Relaxed structures: Pt2Si on InGaP2(001)

The contact is strained to fit the semiconductor's face, in one or more orientations, and the learned potential PET-MAD chose the terminations. DFT then relaxed each cell, with the semiconductor's middle held.

A periodic cell with two interfaces (Ga16In20P32Pt40Si16), relaxed in r2SCAN:
124
Lattice="8.0041 0 0 0 8.0041 0 -2.0056 -2.0335 38.4768" pbc="T T T"
P 2.001 0 0
P 6.003 0 0
P 2.001 4.002 0
P 6.003 4.002 0
In 2.001 2.001 1.549
In 6.003 2.001 1.549
In 2.001 6.003 1.549
In 6.003 6.003 1.549
P 0 2.001 3.098
P 4.002 2.001 3.098
P 0 6.003 3.098
P 4.002 6.003 3.098
Ga 0 0 4.406
Ga 4.002 0 4.406
Ga 0 4.002 4.406
Ga 4.002 4.002 4.406
P 2.001 -0.003 5.718
P 6.003 -0.003 5.718
P 2.001 3.999 5.718
P 6.003 3.999 5.718
In 1.999 1.997 7.271
In 6.001 1.997 7.271
In 1.999 5.999 7.271
In 6.001 5.999 7.271
P -0.002 1.993 8.828
P 4 1.993 8.828
P -0.002 5.995 8.827
P 4 5.995 8.827
Ga -0.001 -0.009 10.136
Ga 4.001 -0.009 10.136
Ga -0.001 3.994 10.136
Ga 4.001 3.994 10.136
P 1.999 -0.014 11.443
P 6.002 -0.014 11.443
P 2 3.988 11.443
P 6.002 3.988 11.443
In 1.997 1.986 13.07
In 5.998 1.986 13.07
In 1.997 5.988 13.07
In 5.998 5.988 13.07
Pt -0.005 1.982 15.01
Pt 3.997 1.982 15.01
Pt -0.005 5.984 15.01
Pt 3.997 5.984 15.01
Pt 1.996 -0.018 15.068
Pt 5.998 -0.018 15.068
Pt 1.996 3.984 15.068
Pt 5.998 3.984 15.068
Si -0.006 -0.02 16.354
Si 3.996 -0.02 16.354
Si -0.006 3.982 16.354
Si 3.996 3.982 16.354
Pt 1.995 -0.022 17.935
Pt 5.997 -0.022 17.935
Pt -0.007 1.979 17.934
Pt 3.995 1.979 17.934
Pt 1.995 3.98 17.935
Pt 5.997 3.98 17.935
Pt -0.007 5.981 17.934
Pt 3.995 5.981 17.934
Si 1.994 1.978 19.333
Si 5.996 1.978 19.333
Si 1.994 5.98 19.333
Si 5.996 5.98 19.333
Pt 1.994 -0.023 20.793
Pt 5.996 -0.023 20.793
Pt -0.007 1.978 20.793
Pt 3.995 1.978 20.793
Pt 1.994 3.979 20.793
Pt 5.996 3.979 20.793
Pt -0.007 5.98 20.793
Pt 3.995 5.98 20.793
Si -0.007 -0.023 22.253
Si 3.995 -0.023 22.253
Si -0.007 3.979 22.253
Si 3.995 3.979 22.253
Pt 1.994 -0.023 23.651
Pt 5.996 -0.023 23.651
Pt -0.007 1.978 23.651
Pt 3.995 1.978 23.651
Pt 1.994 3.979 23.651
Pt 5.996 3.979 23.651
Pt -0.007 5.98 23.651
Pt 3.995 5.98 23.651
Si 1.993 1.978 25.231
Si 5.995 1.978 25.231
Si 1.993 5.98 25.231
Si 5.995 5.98 25.231
Pt 1.993 -0.023 26.518
Pt 5.995 -0.023 26.518
Pt 1.993 3.979 26.518
Pt 5.995 3.979 26.518
Pt -0.008 1.976 26.575
Pt 3.994 1.976 26.575
Pt -0.008 5.978 26.575
Pt 3.994 5.978 26.575
In -0.007 -0.026 28.514
In 3.995 -0.026 28.514
In -0.007 3.976 28.514
In 3.995 3.976 28.514
P 1.994 -0.029 30.14
P 5.996 -0.029 30.14
P 1.994 3.973 30.14
P 5.996 3.973 30.14
Ga 1.996 1.972 31.448
Ga 5.998 1.972 31.448
Ga 1.996 5.974 31.448
Ga 5.998 5.974 31.448
P -0.004 1.969 32.756
P 3.998 1.969 32.756
P -0.004 5.971 32.756
P 3.998 5.971 32.756
In -0.005 -0.032 34.312
In 3.997 -0.032 34.312
In -0.005 3.97 34.312
In 3.997 3.97 34.312
P 1.996 -0.032 35.861
P 5.998 -0.032 35.861
P 1.996 3.97 35.861
P 5.998 3.97 35.861
Ga 1.996 1.969 37.169
Ga 5.998 1.969 37.169
Ga 1.996 5.971 37.169
Ga 5.998 5.971 37.169

A periodic cell with two interfaces (Ga16In20P32Pt40Si16), relaxed in r2SCAN:
124
Lattice="8.0041 0 0 0 8.0041 0 -2.0057 1.9698 38.4767" pbc="T T T"
P 2.001 0 0
P 6.003 0 0
P 2.001 4.002 0
P 6.003 4.002 0
In 2.001 2.001 1.549
In 6.003 2.001 1.549
In 2.001 6.003 1.549
In 6.003 6.003 1.549
P 0 2.001 3.098
P 4.002 2.001 3.098
P 0 6.003 3.098
P 4.002 6.003 3.098
Ga 0 4.002 4.406
Ga 4.002 4.002 4.406
Ga 0 8.004 4.406
Ga 4.002 8.004 4.406
P 2.001 3.998 5.719
P 6.003 3.998 5.718
P 2.001 8.001 5.719
P 6.003 8.001 5.718
In 1.999 1.997 7.271
In 6.001 1.997 7.271
In 1.999 5.999 7.271
In 6.001 5.999 7.271
P -0.002 1.993 8.828
P 4 1.993 8.828
P -0.002 5.995 8.827
P 4 5.995 8.827
Ga -0.001 3.993 10.136
Ga 4.001 3.993 10.136
Ga -0.001 7.995 10.136
Ga 4.001 7.995 10.136
P 1.999 3.988 11.443
P 6.002 3.988 11.443
P 2 7.99 11.443
P 6.002 7.99 11.443
In 1.996 1.986 13.07
In 5.998 1.986 13.07
In 1.996 5.987 13.07
In 5.998 5.987 13.07
Pt -0.005 1.982 15.01
Pt 3.997 1.982 15.01
Pt -0.005 5.984 15.01
Pt 3.997 5.984 15.01
Pt 1.996 3.984 15.068
Pt 5.998 3.984 15.068
Pt 1.996 7.986 15.068
Pt 5.998 7.986 15.068
Si -0.006 3.982 16.354
Si 3.996 3.982 16.354
Si -0.006 7.984 16.354
Si 3.996 7.984 16.354
Pt -0.007 1.98 17.934
Pt 3.995 1.98 17.934
Pt 1.994 3.98 17.935
Pt 5.996 3.98 17.935
Pt -0.007 5.982 17.934
Pt 3.995 5.982 17.934
Pt 1.994 7.982 17.935
Pt 5.996 7.982 17.935
Si 1.994 1.979 19.333
Si 5.996 1.979 19.333
Si 1.994 5.981 19.333
Si 5.996 5.981 19.333
Pt -0.007 1.978 20.793
Pt 3.995 1.978 20.793
Pt 1.994 3.979 20.793
Pt 5.996 3.979 20.793
Pt -0.007 5.98 20.793
Pt 3.995 5.98 20.793
Pt 1.994 7.981 20.793
Pt 5.996 7.981 20.793
Si -0.007 3.979 22.253
Si 3.995 3.979 22.253
Si -0.007 7.981 22.253
Si 3.995 7.981 22.253
Pt -0.008 1.978 23.651
Pt 3.995 1.978 23.651
Pt 1.994 3.979 23.651
Pt 5.996 3.979 23.651
Pt -0.008 5.98 23.651
Pt 3.995 5.98 23.651
Pt 1.994 7.981 23.651
Pt 5.996 7.981 23.651
Si 1.993 1.978 25.231
Si 5.995 1.979 25.231
Si 1.993 5.981 25.231
Si 5.995 5.981 25.231
Pt 1.993 3.98 26.518
Pt 5.995 3.98 26.518
Pt 1.993 7.982 26.518
Pt 5.995 7.982 26.518
Pt -0.008 1.978 26.575
Pt 3.994 1.978 26.575
Pt -0.008 5.98 26.575
Pt 3.994 5.98 26.575
In -0.008 3.977 28.514
In 3.995 3.977 28.514
In -0.008 7.979 28.514
In 3.995 7.979 28.514
P 1.994 3.974 30.14
P 5.996 3.974 30.14
P 1.994 7.976 30.14
P 5.996 7.976 30.14
Ga 1.996 1.973 31.448
Ga 5.998 1.973 31.448
Ga 1.996 5.975 31.448
Ga 5.998 5.975 31.448
P -0.005 1.97 32.756
P 3.998 1.97 32.756
P -0.005 5.972 32.756
P 3.998 5.972 32.756
In -0.005 3.971 34.312
In 3.997 3.971 34.312
In -0.005 7.973 34.312
In 3.997 7.973 34.312
P 1.996 3.971 35.861
P 5.998 3.971 35.861
P 1.996 7.973 35.861
P 5.998 7.973 35.861
Ga 1.996 1.97 37.169
Ga 5.998 1.97 37.169
Ga 1.996 5.972 37.169
Ga 5.998 5.972 37.169

A periodic cell with two interfaces (Ga20In26P41Pt50Si20), relaxed in r2SCAN:
157
Lattice="4.002 8.0041 0 -8.0041 4.002 0 -2.673 0.5614 38.953" pbc="T T T"
P -6.003 4.002 0
P -2.001 4.002 0
P 2.001 4.002 0
P -2.001 8.004 0
P 2.001 8.004 0
In -2.001 2.001 1.549
In -6.003 6.003 1.549
In -2.001 6.003 1.549
In 2.001 6.003 1.549
In -2.001 10.005 1.549
P -4.002 2.001 3.098
P 0 2.001 3.098
P -4.002 6.003 3.098
P 0 6.003 3.098
P -4.002 10.005 3.098
Ga -8.004 4.002 4.406
Ga -4.002 4.002 4.406
Ga 0 4.002 4.406
Ga -4.002 8.004 4.406
Ga 0 8.004 4.406
P -6 4.006 5.708
P -2.001 4.007 5.718
P -6.002 8.003 5.708
P -1.999 7.996 5.719
P 2 8.006 5.712
In -1.999 2.004 7.262
In -6.006 6.005 7.259
In -2 6.001 7.285
In 2.011 6.002 7.254
In -1.99 10.008 7.25
P -4.001 2.016 8.809
P 0.001 1.965 8.818
P 0.027 5.96 8.814
P -4.022 6.057 8.825
P -3.986 10.041 8.803
Ga 0.031 3.936 10.123
Ga -4.015 4.041 10.092
Ga 0.036 7.987 10.069
Ga -4.011 8.086 10.125
Ga -7.982 3.994 10.162
P -2.007 4.065 11.373
P -1.958 7.958 11.378
P -5.972 4.007 11.545
P -5.989 8.045 11.471
P 1.971 7.983 11.5
In -2.327 2.167 12.978
In -1.942 6.016 13.069
In -1.62 9.769 13.084
In 1.383 5.926 13.17
In -5.234 6.249 13.159
In -7.86 4.176 13.563
Pt -0.29 7.337 15.126
Pt -3.098 7.772 15.146
Pt -3.91 2.175 15.194
Pt -0.702 4.609 15.182
Pt -3.528 5.035 15.161
Pt -5.898 8.172 15.23
Pt -1.111 1.826 15.336
Pt -6.316 5.413 15.415
Pt -2.696 10.538 15.374
Pt -5.49 10.952 15.36
Si -1.903 6.201 16.54
Si -5.055 3.781 16.617
Si -7.511 7.078 16.643
Si 1.255 8.572 16.582
Si -4.312 9.293 16.636
Pt -3.898 2.181 18.1
Pt -0.701 4.608 18.145
Pt -3.488 4.99 18.1
Pt -0.309 7.388 18.099
Pt -3.102 7.77 18.126
Pt -1.099 1.791 18.154
Pt -6.297 5.381 18.197
Pt -5.907 8.186 18.186
Pt -2.706 10.582 18.167
Pt -5.51 10.996 18.174
Si -2.295 3.396 19.542
Si -1.507 8.979 19.537
Si -7.908 4.185 19.574
Si 0.895 5.794 19.568
Si -4.692 6.584 19.567
Pt -1.1 1.789 21.029
Pt -3.9 2.188 20.985
Pt -3.495 4.987 21.024
Pt -6.298 5.391 21.045
Pt -0.308 7.389 21.017
Pt -3.102 7.786 21.037
Pt -2.701 10.587 21.022
Pt -5.508 10.987 21.039
Pt -0.704 4.592 21.067
Pt -5.905 8.187 21.072
Si -5.093 3.792 22.486
Si -1.913 6.191 22.514
Si -7.5 6.993 22.52
Si 1.296 8.59 22.486
Si -4.311 9.379 22.506
Pt -1.1 1.792 23.908
Pt -3.905 2.19 23.876
Pt -6.291 5.39 23.927
Pt -0.31 7.386 23.912
Pt -3.122 7.778 23.939
Pt -2.703 10.589 23.89
Pt -5.506 10.989 23.902
Pt -0.703 4.591 23.966
Pt -3.511 4.994 23.954
Pt -5.901 8.177 23.98
Si -7.807 4.191 25.428
Si -1.615 8.979 25.43
Si -2.309 3.458 25.453
Si 0.907 5.717 25.465
Si -4.698 6.588 25.524
Pt -3.921 2.139 26.697
Pt -9.092 5.797 26.748
Pt -5.493 11.04 26.72
Pt -0.326 7.377 26.751
Pt -2.703 10.591 26.849
Pt -0.702 4.586 26.9
Pt -3.58 4.94 26.929
Pt -6.304 5.412 26.878
Pt -3.105 7.763 26.901
Pt -5.825 8.231 26.928
P 1.284 8.587 27.998
In -4.778 3.197 28.976
In -4.696 6.582 28.991
In -4.596 9.93 28.961
In -0.781 6.235 29.115
In -8.584 6.919 29.105
P -2.717 2.656 30.568
P -6.643 10.478 30.569
P -2.688 10.567 30.586
P -6.644 6.58 30.677
P -2.732 6.553 30.674
Ga 1.324 8.568 31.819
Ga -6.754 4.551 31.936
Ga -2.609 8.58 31.935
Ga -2.704 4.549 31.986
Ga -6.655 8.586 31.988
P -8.732 4.568 33.225
P -4.73 4.557 33.244
P -4.629 8.572 33.245
P -0.627 8.561 33.223
P -0.677 4.564 33.26
In -4.674 2.562 34.788
In -8.676 6.564 34.788
In -4.674 6.564 34.788
In -0.672 6.564 34.788
In -4.674 10.566 34.788
P -2.673 2.562 36.337
P -6.675 6.564 36.337
P -2.673 6.564 36.337
P -6.675 10.567 36.337
P -2.673 10.567 36.337
Ga -6.675 4.563 37.645
Ga -2.673 4.563 37.645
Ga -6.675 8.566 37.645
Ga -2.673 8.566 37.645
Ga 1.329 8.565 37.645

A periodic cell with two interfaces (Ga20In26P42Pt50Si20), relaxed in r2SCAN:
158
Lattice="4.002 8.0041 0 -8.0041 4.002 0 -0.1378 -0.1237 39.1681" pbc="T T T"
P -6.003 4.002 0
P -2.001 4.002 0
P 2.001 4.002 0
P -2.001 8.004 0
P 2.001 8.004 0
In -2.001 2.001 1.549
In -6.003 6.003 1.549
In -2.001 6.003 1.549
In 2.001 6.003 1.549
In -2.001 10.005 1.549
P -4.002 2.001 3.098
P 0 2.001 3.098
P -4.002 6.003 3.098
P 0 6.003 3.098
P -4.002 10.005 3.098
Ga -8.004 4.002 4.406
Ga -4.002 4.002 4.406
Ga 0 4.002 4.406
Ga -4.002 8.004 4.406
Ga 0 8.004 4.406
P -5.996 4.008 5.719
P -2.007 4.004 5.725
P -6.004 7.988 5.715
P -2.009 8.007 5.708
P 2.005 7.993 5.711
In -1.992 1.988 7.256
In -5.998 5.999 7.285
In -2.04 6.018 7.265
In 1.999 5.986 7.253
In -1.985 10.005 7.253
P -3.991 1.961 8.814
P -0.003 1.967 8.826
P -0.02 6.026 8.769
P -3.989 10.003 8.799
P -4.016 6.038 8.884
Ga -0.03 4.018 10.031
Ga -3.976 3.967 10.084
Ga -4.042 11.963 10.144
Ga 0.035 7.974 10.156
Ga -3.967 8.082 10.196
P -6.014 3.744 11.447
P -1.991 3.966 11.378
P 1.916 4.277 11.373
P -1.908 7.918 11.538
P 1.986 7.932 11.553
In -5.783 6.063 12.367
In -2.081 2.068 13.051
In -1.614 5.813 13.091
In 1.551 5.991 13.393
In -1.301 9.446 13.49
In -7.59 4.12 13.702
P -4.238 6.787 14.217
Pt -0.284 4.802 15.345
Pt 0.073 7.588 15.342
Pt -0.717 1.974 15.414
Pt -3.502 2.401 15.359
Pt -3.069 5.188 15.417
Pt -5.9 5.568 15.415
Pt -2.696 7.994 15.487
Pt -5.494 8.35 15.453
Pt 2.835 7.098 15.56
Pt -2.308 10.748 15.602
Si 0.867 3.19 16.786
Si -4.677 3.983 16.831
Si -1.442 6.377 16.807
Si 1.649 8.796 16.762
Si -3.926 9.551 16.931
Pt -0.702 1.968 18.293
Pt -3.504 2.368 18.287
Pt -0.297 4.774 18.288
Pt -3.092 5.171 18.329
Pt -5.905 5.573 18.33
Pt 0.103 7.579 18.312
Pt 2.883 7.184 18.383
Pt -2.694 7.965 18.383
Pt -5.517 8.362 18.384
Pt -2.302 10.78 18.409
Si -1.899 3.566 19.739
Si -7.508 4.389 19.787
Si 1.29 5.974 19.782
Si -4.3 6.769 19.792
Si -1.095 9.164 19.788
Pt -0.708 1.976 21.192
Pt -3.507 2.369 21.194
Pt -0.301 4.771 21.191
Pt -3.093 5.165 21.226
Pt -5.9 5.577 21.232
Pt 0.099 7.569 21.235
Pt 2.898 7.177 21.254
Pt -2.702 7.97 21.288
Pt -5.502 8.381 21.282
Pt -2.309 10.776 21.256
Si 0.9 3.182 22.696
Si -4.696 3.964 22.703
Si -1.487 6.37 22.719
Si 1.686 8.772 22.698
Si -3.908 9.575 22.743
Pt -0.699 1.972 24.073
Pt -3.496 2.367 24.106
Pt -0.283 4.781 24.122
Pt -3.099 5.18 24.113
Pt -5.905 5.576 24.101
Pt -2.301 10.768 24.131
Pt 2.881 7.168 24.152
Pt 0.106 7.56 24.173
Pt -2.694 7.977 24.182
Pt -5.513 8.384 24.189
Si -1.81 3.594 25.627
Si -7.588 4.36 25.624
Si -4.291 6.838 25.664
Si -1.058 9.103 25.687
Si 1.253 5.985 25.759
Pt -5.915 5.528 26.911
Pt -0.66 2.015 26.992
Pt -3.455 2.398 26.971
Pt -3.1 5.171 26.962
Pt -2.303 10.76 26.975
Pt -0.336 4.806 27.128
Pt 2.878 7.181 27.085
Pt -2.671 7.971 27.106
Pt -5.6 8.311 27.109
Pt 0.147 7.61 27.189
P -4.706 3.965 28.217
In -2.185 1.256 29.108
In -1.968 6.196 29.151
In 1.857 5.885 29.281
In -6.201 6.537 29.335
In -2.28 9.514 29.368
P -0.216 1.883 30.769
P -4.086 5.985 30.773
P -0.13 9.788 30.78
P -0.135 5.893 30.881
P -4.196 9.879 30.951
Ga -4.139 3.902 32.024
Ga -0.227 3.85 32.141
Ga -8.081 3.926 32.151
Ga -4.154 7.862 32.218
Ga -0.118 7.891 32.198
P -6.091 3.882 33.434
P -2.197 3.882 33.444
P 1.805 3.868 33.455
P -2.131 7.881 33.486
P 1.904 7.888 33.461
In -2.139 1.877 35.004
In -6.141 5.879 35.004
In -2.139 5.879 35.004
In 1.863 5.879 35.004
In -2.139 9.881 35.004
P -0.138 1.877 36.553
P -4.14 5.879 36.553
P -0.138 5.879 36.553
P -4.14 9.881 36.553
P -0.138 9.881 36.553
Ga -4.14 3.878 37.86
Ga -0.138 3.878 37.86
Ga -4.14 7.88 37.86
Ga -0.138 7.88 37.86
Ga 3.864 7.88 37.86
